Relaxed structures from a DFT study of interstitial P in InP (F-43m)

They can include metastable forms and reference structures, such as a clean host or a free molecule. Learned potentials proposed many of the starting structures, and made any amorphous part.

A periodic cell (In128P129, charge -1), relaxed in HSE06:
257
Lattice="-11.8044 11.8044 11.8044 11.8044 -11.8044 11.8044 11.8044 11.8044 -11.8044" pbc="T T T"
In 11.827 8.863 -8.825
In 8.868 11.813 -8.831
P 7.383 7.383 -7.368
P 13.293 7.374 -7.364
P 10.348 10.342 -7.358
P 7.384 13.291 -7.365
In 5.904 5.904 -5.899
In 11.815 5.895 -5.893
In 17.682 5.891 -5.885
In 8.863 8.86 -5.898
In 5.906 11.809 -5.901
P 4.425 7.378 -4.427
P 10.338 7.378 -4.427
P 16.212 7.378 -4.427
P 7.38 10.331 -4.425
P 4.427 13.285 -4.427
In 8.863 5.896 -2.956
In 14.757 5.89 -2.952
In 5.904 8.852 -2.954
In 11.815 8.861 -2.96
In 8.857 11.812 -2.956
In 5.906 14.764 -2.958
P 19.183 1.473 -1.455
P 4.428 4.425 -1.483
P 10.348 4.413 -1.495
P 16.227 4.413 -1.473
P 7.383 7.373 -1.485
P 13.293 7.382 -1.49
P 4.422 10.324 -1.483
P 10.336 10.334 -1.487
P 7.371 13.279 -1.483
P 4.431 16.246 -1.486
P 1.475 19.186 -1.466
In 0.003 0.007 0.008
In 2.942 2.947 -0.019
In 8.868 2.943 -0.022
In 14.748 2.923 -0.014
In 5.904 5.901 -0.005
In 11.827 5.893 -0.028
In 17.701 5.893 0
In 2.943 8.854 -0.002
In 8.862 8.855 -0.022
In 5.9 11.802 -0.015
In 8.835 14.746 0.008
In 2.948 14.775 -0.023
In 0 17.71 0.009
In 17.71 0.064 0.095
P 4.413 1.429 1.413
P 1.466 4.42 1.447
P 7.396 4.416 1.444
P 10.363 7.382 1.429
P 1.453 10.341 1.447
P 7.388 10.331 1.448
P 4.426 13.302 1.436
P 1.479 -1.464 1.489
P 13.27 -1.468 1.504
P 19.201 -1.465 1.507
P -1.471 1.482 1.485
P 10.334 1.469 1.466
P 16.217 1.523 1.538
P 13.283 4.416 1.462
P 4.423 7.376 1.465
P 10.323 13.277 1.481
P 1.477 16.231 1.475
P 7.363 16.224 1.49
P -1.441 19.178 1.522
In -0.129 8.872 2.826
In 8.857 -0.002 2.947
In 5.906 2.887 2.856
In 11.807 2.944 2.943
In 2.937 5.895 2.94
In 8.905 5.894 2.888
In 14.754 5.897 2.94
In 5.914 8.852 2.923
In 11.805 8.851 2.942
In 2.933 11.848 2.896
In 8.848 11.797 2.947
In -0.003 14.754 2.95
In 5.897 -2.942 2.951
In 11.794 -2.945 2.97
In 17.709 -2.949 2.956
In 2.944 0.028 2.965
In 14.747 0.005 2.97
In 0.007 2.962 2.957
In 17.711 2.981 2.984
In -2.941 5.898 2.956
In 5.892 14.74 2.957
In -2.943 17.705 2.973
In 2.953 17.701 2.956
P 1.304 7.379 4.232
P 4.462 4.352 4.295
P 7.477 7.407 4.338
P 4.461 10.409 4.327
P 13.274 -4.427 4.434
P 4.423 -1.462 4.424
P 10.319 -1.471 4.441
P 16.232 -1.473 4.434
P 7.379 1.479 4.406
P 13.274 1.483 4.441
P -1.455 4.44 4.443
P 10.335 4.425 4.413
P 16.226 4.448 4.445
P -4.422 7.379 4.423
P 13.28 7.375 4.417
P -1.499 10.342 4.403
P 10.336 10.332 4.42
P -4.433 13.281 4.434
P 1.462 13.274 4.419
P 7.373 13.264 4.431
P -1.468 16.227 4.438
P 4.419 16.216 4.432
P 7.337 -4.418 4.462
P 1.497 1.523 4.454
In 2.876 8.882 5.562
In 6.024 5.852 5.703
In 11.796 -5.903 5.905
In 14.753 -2.95 5.903
In 2.953 -2.939 5.903
In 8.838 -2.944 5.912
In 0.016 0.033 5.907
In 5.896 0.023 5.893
In 11.796 0.006 5.909
In -2.937 2.964 5.904
In 8.846 2.96 5.892
In 14.754 2.959 5.908
In 2.982 3.054 5.919
In -5.894 5.913 5.909
In 0.051 5.928 5.915
In 11.805 5.901 5.892
In 14.752 8.844 5.902
In -2.937 8.851 5.895
In 8.873 8.856 5.903
In -5.898 11.796 5.909
In 0.006 11.776 5.909
In 5.9 11.791 5.92
In 11.8 11.8 5.909
In -2.947 14.749 5.907
In 2.949 14.728 5.902
In 8.842 14.742 5.907
P 3.895 6.803 6.455
P 1.514 10.267 7.296
P 13.275 -7.379 7.378
P 10.317 -4.426 7.378
P 1.483 -1.459 7.377
P 7.362 -1.459 7.376
P 13.275 -1.474 7.377
P -1.474 1.487 7.387
P 4.421 1.499 7.367
P 10.32 1.486 7.373
P -4.419 4.436 7.379
P 13.277 4.436 7.379
P 7.381 4.451 7.362
P -7.379 7.378 7.378
P -1.467 7.378 7.378
P 10.342 7.378 7.378
P -4.419 10.32 7.376
P 7.382 10.305 7.393
P 13.277 10.32 7.376
P -7.377 13.276 7.378
P -1.474 13.269 7.368
P 4.421 13.257 7.388
P 10.32 13.27 7.382
P -4.425 16.23 7.376
P 1.483 16.215 7.379
P 7.362 16.215 7.38
P 1.515 4.489 7.459
P 3.895 7.954 8.3
In 8.838 -5.909 8.843
In 5.877 -2.939 8.836
In 8.842 0.014 8.848
In 14.756 0.001 8.848
In 0.006 2.98 8.846
In 5.9 2.965 8.835
In 11.8 2.956 8.847
In -5.894 8.843 8.847
In 0.051 8.828 8.84
In 2.982 11.702 8.837
In 0.016 14.723 8.848
In 14.753 -5.903 8.852
In 11.796 -2.95 8.85
In 2.949 0.028 8.853
In -2.937 5.905 8.86
In 8.873 5.899 8.852
In 14.752 5.912 8.854
In 11.805 8.855 8.864
In -2.937 11.792 8.851
In 8.847 11.796 8.863
In 5.896 14.733 8.863
In -5.898 14.751 8.852
In 6.024 8.904 9.052
In 2.876 5.874 9.194
P 10.319 -7.382 10.314
P 7.337 -4.434 10.294
P 13.274 -4.425 10.322
P 4.419 -1.46 10.323
P 10.314 -1.468 10.313
P 1.462 1.482 10.336
P 7.373 1.492 10.324
P 13.279 1.484 10.314
P 10.336 4.424 10.335
P -4.422 7.377 10.333
P -7.383 10.308 10.311
P -1.455 10.316 10.312
P 10.335 10.331 10.342
P 1.497 13.233 10.301
P -4.421 13.269 10.316
P 4.461 4.346 10.428
P -1.498 4.414 10.353
P 7.477 7.349 10.418
P 1.304 7.377 10.523
P 4.462 10.404 10.46
In 8.796 -2.942 11.748
In 8.857 -8.851 11.808
In 11.794 -5.908 11.785
In 2.953 -2.945 11.8
In -0.003 0.002 11.805
In 5.892 0.016 11.799
In 11.794 0.013 11.782
In 8.848 2.959 11.809
In -5.899 5.905 11.81
In 5.914 5.904 11.833
In -8.855 8.859 11.815
In -2.941 8.858 11.799
In 2.937 8.861 11.816
In -5.898 11.775 11.771
In 0.007 11.794 11.798
In 2.933 2.908 11.859
In -0.129 5.884 11.929
In 8.905 8.862 11.867
P 10.245 -4.441 13.19
P 7.379 -7.377 13.286
P 4.425 -4.426 13.274
P 1.477 -1.475 13.28
P 7.363 -1.468 13.265
P 4.426 1.453 13.319
P 10.323 1.479 13.274
P 1.453 4.415 13.309
P 7.388 4.425 13.307
P -7.379 7.378 13.285
P 4.423 7.38 13.29
P -4.426 10.328 13.274
P -1.559 7.392 13.37
In 5.905 -2.954 14.75
In 8.835 0.01 14.747
In 2.948 -0.019 14.778
In -0.011 2.939 14.778
In 5.9 2.954 14.77
In -3.008 5.894 14.811
In 2.943 5.902 14.758
P 4.431 -1.49 16.241
P 1.475 1.467 16.246
P -1.49 4.42 16.247
P 4.422 4.432 16.238
In 2.951 2.951 17.711
In 2.949 -0.007 20.651
In -0.008 2.945 20.65
P 1.47 1.468 22.119

A periodic cell (In128P129, charge +1), relaxed in DD-r2SCAN (10.3% exact exchange):
257
Lattice="-11.784 11.784 11.784 11.784 -11.784 11.784 11.784 11.784 -11.784" pbc="T T T"
In 11.754 8.922 -8.921
P 13.236 7.414 -7.413
P 10.286 10.347 -7.393
In 5.894 5.897 -5.896
In 11.794 5.924 -5.924
In 8.834 8.847 -5.91
In 14.727 8.832 -5.901
In 11.78 11.779 -5.904
In 8.828 14.724 -5.894
P 7.394 4.438 -4.438
P 13.245 4.44 -4.439
P 19.129 4.417 -4.416
P 4.42 7.366 -4.42
P 10.317 7.385 -4.441
P 7.356 10.313 -4.429
P 10.308 13.252 -4.434
In 5.951 2.959 -2.958
In 11.782 2.962 -2.962
In 17.589 2.98 -2.979
In 8.857 5.912 -2.959
In 14.704 5.912 -2.956
In 11.779 8.855 -2.959
In 8.829 11.785 -2.957
In 2.955 5.895 -2.945
In 5.893 8.84 -2.947
In 2.926 11.782 -2.92
In 5.888 14.732 -2.949
In 2.946 17.698 -2.938
P 1.718 1.599 -1.598
P 7.403 1.48 -1.479
P 13.239 1.481 -1.481
P 19.021 1.496 -1.496
P 10.32 4.437 -1.481
P 16.158 4.442 -1.472
P 4.511 4.478 -1.499
P 1.479 7.354 -1.466
P 7.396 7.393 -1.483
P 13.245 7.387 -1.478
P 4.419 10.308 -1.471
P 10.311 10.324 -1.483
P 1.468 13.268 -1.456
P 7.362 13.255 -1.479
P 4.425 16.214 -1.474
P 1.488 19.19 -1.436
In 20.474 3.008 -0.084
In 5.953 0.001 0
In 11.78 0.002 -0.001
In 17.601 -0.008 0.009
In 3.102 3.042 0.012
In 8.865 2.96 0.001
In 14.696 2.959 0.001
In 5.951 5.935 0.01
In 11.78 5.913 0
In 17.632 5.914 -0.002
In 2.955 8.832 0.003
In 8.851 8.861 0.003
In 0.005 11.786 0.01
In 5.891 11.785 0
In 11.789 11.775 -0.002
In 2.953 14.741 0.002
In 8.865 14.695 -0.006
In -0.004 17.688 0.006
In 1.05 -0.055 0.056
P 22.302 -0.581 0.582
P 21.812 1.427 1.409
P 1.482 4.387 1.441
P 7.402 -1.477 1.478
P 13.242 -1.476 1.477
P 19.048 -1.488 1.489
P 4.497 1.492 1.48
P 10.324 1.487 1.484
P 16.157 1.483 1.48
P 7.406 4.442 1.479
P 13.24 4.439 1.482
P 19.09 4.439 1.48
P 4.425 7.355 1.476
P 10.317 7.387 1.48
P 16.178 7.381 1.482
P 1.476 10.304 1.467
P 7.36 10.312 1.478
P 10.321 13.233 1.482
P 4.419 13.261 1.47
P 1.477 16.22 1.468
P 1.938 -1.673 1.674
In 0.005 2.84 2.838
In 2.948 5.874 2.938
In 0 8.829 2.929
In 2.937 11.788 2.933
In -0.005 14.743 2.93
In 5.889 14.729 2.947
In 5.954 -2.959 2.96
In 11.782 -2.955 2.956
In 17.6 -2.965 2.966
In 8.863 0.005 2.956
In 14.697 0.004 2.959
In 20.432 -0.008 3.048
In 5.954 2.972 2.963
In 11.778 2.973 2.97
In 17.619 2.96 2.952
In 8.86 5.916 2.965
In 14.705 5.913 2.96
In 5.891 8.837 2.952
In 11.784 8.856 2.956
In 8.829 11.783 2.954
In 2.943 17.686 2.953
In 3.177 0.029 3.092
P -1.471 4.33 4.336
P 7.401 -4.437 4.438
P 13.245 -4.434 4.435
P 19.135 -4.407 4.408
P 10.321 -1.475 4.431
P 16.158 -1.473 4.438
P 1.488 1.437 4.379
P 7.401 1.48 4.436
P 13.241 1.486 4.437
P 4.429 4.412 4.411
P 16.172 4.439 4.432
P 1.461 7.34 4.394
P 7.37 7.374 4.434
P 13.245 7.391 4.445
P -1.467 10.305 4.398
P 4.394 10.303 4.404
P 10.306 10.319 4.435
P -4.388 13.267 4.392
P 1.461 13.263 4.398
P 7.353 13.253 4.426
P -1.467 16.226 4.4
P 4.415 16.206 4.418
P 4.552 -1.507 4.521
P 19.038 1.509 4.492
P 10.326 4.462 4.46
In -0.007 5.832 5.834
In -5.833 11.774 5.85
In 5.887 -5.888 5.888
In 11.789 -5.912 5.912
In 8.861 -2.953 5.907
In 14.705 -2.954 5.91
In 11.782 0.003 5.911
In 17.607 -0.009 5.94
In 2.946 2.938 5.871
In 8.859 2.961 5.908
In 14.708 2.962 5.908
In 5.89 5.894 5.892
In -2.924 8.82 5.869
In 2.921 8.825 5.872
In 8.834 8.853 5.911
In -0.004 11.785 5.872
In 5.848 11.787 5.871
In -2.927 14.744 5.873
In 2.92 14.741 5.873
In 8.82 14.738 5.89
In 5.978 0.012 5.962
In 11.777 5.951 5.952
P 1.477 -1.467 7.349
P 1.464 4.395 7.34
P -1.458 7.324 7.323
P 4.388 7.353 7.345
P -4.378 10.306 7.343
P 1.456 10.302 7.346
P 7.306 10.305 7.346
P -7.273 13.283 7.307
P -1.464 13.266 7.348
P 4.374 13.256 7.343
P 13.264 -7.39 7.39
P 4.415 -4.417 7.363
P 10.321 -4.433 7.381
P 7.416 -1.486 7.413
P 13.246 -1.476 7.385
P 4.425 1.474 7.355
P 10.318 1.481 7.385
P 16.161 1.485 7.396
P -4.418 4.42 7.361
P 7.366 4.424 7.364
P 13.248 4.444 7.389
P -7.355 7.374 7.372
P 10.29 13.253 7.37
P 10.313 7.448 7.455
In -8.682 11.773 8.742
In 11.741 -8.841 8.841
In 8.82 -5.889 8.831
In 5.889 -2.947 8.839
In 2.953 -0.001 8.827
In 0.001 2.93 8.828
In 5.888 2.95 8.837
In -2.925 5.877 8.824
In 2.924 5.877 8.822
In 8.829 5.894 8.844
In -5.83 8.822 8.813
In -0.006 8.814 8.811
In 5.835 8.833 8.825
In -2.919 11.784 8.824
In 2.912 11.784 8.825
In 8.69 11.868 8.777
In 11.782 -2.953 8.856
In 8.865 0.007 8.873
In 11.785 2.957 8.855
In 11.789 8.946 8.944
P 10.29 -7.369 10.316
P 7.353 -4.426 10.316
P 4.419 -1.47 10.308
P 10.321 -1.481 10.336
P 1.468 1.456 10.301
P 7.362 1.48 10.314
P -1.466 4.4 10.304
P 4.377 4.389 10.299
P 10.308 4.435 10.317
P -4.383 7.348 10.305
P 1.457 7.348 10.299
P 7.254 7.293 10.276
P -7.287 10.305 10.293
P -1.46 10.301 10.298
P 4.373 10.304 10.301
P 10.028 10.376 10.357
In 11.783 -5.899 11.78
In 8.829 -2.954 11.786
In 2.937 -2.933 11.78
In 5.891 0.001 11.784
In 2.926 2.921 11.786
In 8.829 2.957 11.784
In -5.806 5.822 11.773
In 5.823 5.845 11.794
In -0.002 5.874 11.782
In -8.607 8.693 11.756
In 8.648 8.737 11.793
In -2.921 8.829 11.78
In 2.913 8.826 11.78
P 10.306 -4.435 13.25
P 10.311 1.483 13.245
P 10.286 7.394 13.222
P 1.476 -1.466 13.265
P 7.36 -1.477 13.256
P 4.419 1.471 13.26
P -4.368 4.372 13.271
P 1.462 4.399 13.26
P 7.356 4.43 13.256
P -7.232 7.263 13.291
P 4.374 7.346 13.257
P -1.463 7.353 13.26
In 8.834 -5.91 14.716
In 5.891 -2.952 14.731
In 2.955 -0.002 14.737
In 8.851 -0.002 14.708
In -0.002 2.929 14.737
In 5.893 2.948 14.728
In -2.923 5.877 14.737
In 2.921 5.875 14.739
In 8.834 5.91 14.722
P 7.37 -4.434 16.195
P 4.425 -1.475 16.213
P 1.479 1.467 16.215
P -1.463 4.403 16.217
P 4.42 4.421 16.203
In 5.89 -5.892 17.675
In 2.948 -2.938 17.695
In -0.001 0.005 17.683
In 2.955 2.945 17.673
P 1.482 -1.44 19.182

A periodic cell (In128P129, net moment 1 μB), relaxed in DD-r2SCAN (10.3% exact exchange):
257
Lattice="-11.784 11.784 11.784 11.784 -11.784 11.784 11.784 11.784 -11.784" pbc="T T T"
P 13.255 10.309 -10.307
In 11.789 8.839 -8.83
In 8.845 11.787 -8.832
P 13.26 7.366 -7.359
P 10.315 10.313 -7.361
P 7.366 13.259 -7.363
In 11.782 5.893 -5.892
In 17.666 5.889 -5.879
In 8.838 8.84 -5.892
In 5.893 11.783 -5.892
P 7.344 4.441 -4.413
P 19.148 4.417 -4.415
P 4.415 7.366 -4.415
P 10.311 7.369 -4.42
P 7.356 10.303 -4.419
P 10.287 13.238 -4.421
P 4.42 13.253 -4.416
P 7.363 16.201 -4.417
In 11.784 2.951 -2.953
In 14.735 5.89 -2.951
In 17.679 2.943 -2.941
In 5.884 2.952 -2.944
In 2.943 5.896 -2.941
In 8.836 5.9 -2.946
In 5.887 8.834 -2.941
In 11.782 8.844 -2.947
In 2.951 11.778 -2.94
In 8.823 11.773 -2.942
In 5.891 14.727 -2.943
In 2.948 17.673 -2.943
P 13.25 1.484 -1.466
P 19.157 1.477 -1.466
P 4.414 4.422 -1.468
P 10.32 4.426 -1.486
P 16.205 4.418 -1.474
P 1.471 7.366 -1.466
P 7.364 7.367 -1.468
P 13.271 7.373 -1.488
P 4.417 10.304 -1.463
P 10.307 10.313 -1.47
P 7.354 13.247 -1.466
P 1.479 13.253 -1.468
P 4.418 16.199 -1.469
P 1.477 19.147 -1.469
In 0.005 0.006 0.006
In 11.782 0 0
In 8.858 2.936 -0.027
In 2.938 2.952 0.003
In 14.731 2.952 0.001
In 0.003 5.89 0.009
In 5.899 5.884 0.003
In 11.809 5.893 -0.025
In 2.942 8.834 0.011
In 8.833 8.843 0.003
In -0.001 11.786 0.002
In 5.887 11.774 0.011
In 2.948 14.725 0.007
In 8.821 14.72 0.009
In 0.008 17.676 0.005
In 5.889 17.673 0.005
In 17.681 0.056 0.056
P 4.4 1.395 1.395
P 7.392 4.4 1.443
P 10.35 7.375 1.435
P 13.25 -1.466 1.485
P 19.157 -1.466 1.477
P -1.469 1.478 1.478
P 10.314 1.47 1.47
P 16.195 1.508 1.508
P 1.479 4.43 1.489
P 13.262 4.425 1.47
P 4.42 7.355 1.478
P 1.465 10.31 1.476
P 7.356 10.302 1.49
P 4.414 13.248 1.483
P 10.306 13.254 1.477
P 1.478 16.204 1.476
P 7.353 16.197 1.484
P -1.461 19.147 1.484
P 4.418 19.147 1.478
In 5.937 2.81 2.811
In 17.679 -2.941 2.943
In 8.858 -0.027 2.937
In 11.802 2.935 2.935
In -2.946 5.892 2.949
In 8.909 5.87 2.879
In 14.734 5.896 2.943
In -0.038 8.837 2.923
In 11.795 8.841 2.94
In 8.834 11.781 2.95
In -0.004 14.736 2.941
In 11.784 -2.953 2.951
In 5.884 -2.944 2.952
In 2.938 0.003 2.952
In 14.731 0.001 2.952
In 0.004 2.951 2.951
In 17.68 2.965 2.966
In 2.987 5.874 2.983
In 5.885 8.81 2.959
In 2.94 11.775 2.953
In 5.885 14.723 2.955
In 2.947 17.675 2.953
P 4.5 4.255 4.255
P 7.476 7.37 4.343
P 7.344 -4.413 4.441
P 19.148 -4.415 4.417
P 4.414 -1.468 4.422
P 10.32 -1.486 4.427
P 16.205 -1.474 4.419
P 7.392 1.443 4.4
P 1.479 1.488 4.43
P 13.262 1.469 4.425
P -1.471 4.424 4.424
P 10.335 4.407 4.407
P 16.2 4.428 4.428
P 1.44 7.381 4.392
P 13.262 7.368 4.415
P -1.494 10.324 4.407
P 4.417 10.298 4.441
P 10.326 10.318 4.413
P 1.462 13.261 4.416
P 7.361 13.251 4.426
P -1.478 16.208 4.416
P 4.416 16.199 4.426
In 6.194 5.643 5.644
In 11.782 -5.892 5.893
In 17.666 -5.879 5.889
In 14.735 -2.952 5.89
In 2.943 -2.941 5.896
In 8.836 -2.946 5.9
In 0.003 0.008 5.89
In 5.899 0.003 5.885
In 11.809 -0.025 5.893
In -2.946 2.949 5.892
In 8.909 2.878 5.87
In 14.734 2.943 5.896
In 2.986 2.983 5.874
In -5.889 5.893 5.893
In 0.006 5.9 5.9
In 11.8 5.883 5.884
In -2.949 8.842 5.887
In 8.879 8.833 5.891
In 2.754 9.001 5.864
In 5.889 11.784 5.907
In -0.089 11.861 5.878
In 2.941 14.724 5.892
In 8.835 14.728 5.896
In -2.982 14.765 5.885
P 4.019 6.432 6.432
P 13.26 -7.359 7.366
P 4.415 -4.415 7.366
P 10.311 -4.42 7.369
P 1.471 -1.466 7.366
P 7.364 -1.468 7.367
P 13.271 -1.488 7.373
P 10.35 1.434 7.375
P 4.42 1.477 7.355
P 7.476 4.343 7.37
P 1.44 4.391 7.381
P 13.262 4.415 7.368
P -1.482 7.366 7.366
P 10.34 7.364 7.364
P 16.198 7.357 7.357
P -4.424 10.31 7.359
P 7.409 10.327 7.353
P 1.341 10.432 7.396
P -1.528 13.308 7.372
P 4.415 13.256 7.372
P 1.474 16.203 7.361
P 3.963 7.933 7.933
In 11.789 -8.83 8.839
In 8.838 -5.893 8.84
In 5.887 -2.941 8.834
In 11.782 -2.947 8.844
In 2.942 0.011 8.834
In 8.833 0.003 8.843
In -0.038 2.923 8.837
In 11.795 2.94 8.841
In 5.885 2.959 8.81
In -2.949 5.886 8.842
In 8.879 5.89 8.833
In -5.891 8.82 8.821
In 11.799 8.844 8.844
In -8.838 11.789 8.836
In -2.962 11.789 8.833
In 8.863 11.802 8.844
In -0.04 8.852 8.852
In 2.943 11.793 8.855
In 2.754 5.863 9.001
In 6.011 8.961 8.961
P 13.255 -10.307 10.309
P 10.315 -7.361 10.313
P 7.356 -4.419 10.303
P 4.417 -1.464 10.304
P 10.307 -1.47 10.313
P 1.465 1.476 10.31
P 7.356 1.49 10.303
P -1.494 4.406 10.324
P 4.417 4.441 10.298
P 10.326 4.413 10.319
P -4.425 7.358 10.31
P 7.408 7.352 10.327
P -7.374 10.28 10.281
P -1.503 10.325 10.325
P 10.321 10.314 10.315
P -4.428 13.256 10.305
P 1.342 7.395 10.432
P 4.428 10.385 10.385
In -5.89 11.736 11.736
In 8.845 -8.832 11.788
In 5.893 -5.892 11.784
In 2.951 -2.94 11.778
In 8.823 -2.942 11.773
In -0.001 0.001 11.786
In 5.887 0.011 11.774
In 8.834 2.95 11.781
In 2.94 2.953 11.776
In 5.889 5.906 11.784
In -8.838 8.836 11.789
In -2.962 8.833 11.789
In 8.863 8.844 11.802
In 2.943 8.855 11.793
In -0.088 5.878 11.861
P 10.287 -4.421 13.238
P 7.354 -1.466 13.247
P 4.414 1.483 13.249
P 7.366 -7.363 13.259
P 4.42 -4.416 13.253
P 1.479 -1.469 13.253
P 10.306 1.477 13.254
P 1.462 4.416 13.261
P 7.361 4.426 13.251
P -1.528 7.372 13.308
P 4.415 7.372 13.256
P -4.428 10.304 13.257
In 5.891 -2.943 14.727
In 2.948 0.006 14.726
In 8.821 0.009 14.72
In -0.004 2.941 14.736
In 5.885 2.955 14.723
In 2.941 5.892 14.725
In 8.835 5.896 14.728
In -2.982 5.885 14.765
P 7.363 -4.417 16.201
P 4.418 -1.469 16.199
P 1.478 1.476 16.204
P 7.353 1.484 16.197
P -1.478 4.416 16.208
P 4.416 4.426 16.199
P 1.474 7.36 16.204
In 2.948 -2.943 17.673
In 0.008 0.005 17.676
In 5.889 0.005 17.673
In 2.947 2.953 17.676
P 1.477 -1.469 19.147
P -1.461 1.484 19.147
P 4.418 1.477 19.148
